Relaxed crystal structures

Hg2HfF8 (I-42m), relaxed in r2SCAN:
{"group": "I-42m", "cell": {"a": 5.26, "c": 11.218}, "sites": [["Hg", "4e", 0, 0, 0.3296], ["Hf", "2a", 0, 0, 0], ["F", "8i", 0.1712, 0.1712, 0.1601], ["F", "8i", 0.2399, 0.2399, 0.4474]]}

KHgF3 (R3c), relaxed in r2SCAN:
{"group": "R3c", "cell": {"a": 6.342, "c": 14.998}, "sites": [["Hg", "6a", 0, 0, 0], ["K", "6a", 0, 0, 0.2624], ["F", "18b", 0.5969, 0.0153, 0.2391]]}

HgF2 (I-42d), relaxed in r2SCAN:
{"group": "I-42d", "cell": {"a": 4.072, "c": 12.951}, "sites": [["Hg", "4a", 0, 0, 0], ["F", "8d", 0.2591, 0.25, 0.125]]}

HgPdF4 (I4/mcm), relaxed in r2SCAN:
{"group": "I4/mcm", "cell": {"a": 5.589, "c": 10.595}, "sites": [["Hg", "4a", 0, 0, 0.25], ["Pd", "4d", 0, 0.5, 0], ["F", "16l", 0.1759, 0.6759, 0.1339]]}

TlHgF3 (R3c), relaxed in r2SCAN:
{"group": "R3c", "cell": {"a": 6.448, "c": 14.755}, "sites": [["Hg", "6a", 0, 0, 0], ["Tl", "6a", 0, 0, 0.252], ["F", "18b", 0.5862, 0.0277, 0.2293]]}

TlHgF3 (Pm-3m), relaxed in r2SCAN:
{"group": "Pm-3m", "cell": {"a": 4.526}, "sites": [["Hg", "1a", 0, 0, 0], ["Tl", "1b", 0.5, 0.5, 0.5], ["F", "3d", 0.5, 0, 0]]}

HgPtF4 (I4/mcm), relaxed in r2SCAN:
{"group": "I4/mcm", "cell": {"a": 5.67, "c": 10.554}, "sites": [["Hg", "4a", 0, 0, 0.25], ["Pt", "4d", 0, 0.5, 0], ["F", "16l", 0.169, 0.669, 0.1378]]}

AgHgF3 (R3c), relaxed in r2SCAN:
{"group": "R3c", "cell": {"a": 6.271, "c": 12.815}, "sites": [["Hg", "6a", 0, 0, 0], ["Ag", "6a", 0, 0, 0.2696], ["F", "18b", 0.0152, 0.2928, 0.1236]]}

HgPdF4 (P4/mbm), relaxed in r2SCAN:
{"group": "P4/mbm", "cell": {"a": 5.486, "c": 5.501}, "sites": [["Hg", "2a", 0, 0, 0], ["Pd", "2c", 0, 0.5, 0.5], ["F", "8k", 0.1797, 0.6797, 0.2416]]}

PbHgF6 (P312), relaxed in r2SCAN:
{"group": "P312", "cell": {"a": 5.271, "c": 5.332}, "sites": [["Pb", "1a", 0, 0, 0], ["Hg", "1d", "1/3", "2/3", 0.5], ["F", "6l", 0.316, 0.3188, 0.2319]]}
